Relaxed structures: I4/mmm In(001) on Im-3m Nb(100)

1 cell of In(001) on 1 of Nb(100), with [010] along [001]; the film is strained by −0.4% and −0.4% in the plane and +1.2% along its normal. The learned potential PET-MAD placed the film on the substrate, for up to three pairs of terminations. DFT then relaxed up to 6 Å on each side of the interface, with the rest of the substrate held and the rest of the film rigid, and the same atoms of each slab alone.

The interface (In5Nb7), relaxed in r2SCAN+rVV10:
12
Lattice="3.2942 0 0 0 3.2942 0 0 0 34.56" pbc="T T F"
Nb 3.291 3.288 6.819
Nb 1.646 1.645 8.285
Nb 0.001 0.001 9.945
Nb 1.647 1.647 11.609
Nb 0.006 3.292 13.27
Nb 1.658 1.64 14.887
Nb 0.014 3.279 16.405
In 1.663 1.634 18.268
In 0.033 0.013 20.604
In 1.694 1.664 23.076
In 0.046 0.008 25.43
In 1.694 1.659 27.803

The strained slab of I4/mmm In(001) alone (In5), relaxed in r2SCAN+rVV10:
5
Lattice="3.2942 0 0 0 3.2942 0 0 0 23.04" pbc="T T F"
In 1.699 1.671 6.56
In 0.053 0.025 9.078
In 1.701 1.672 11.52
In 0.053 0.017 13.874
In 1.701 1.668 16.247
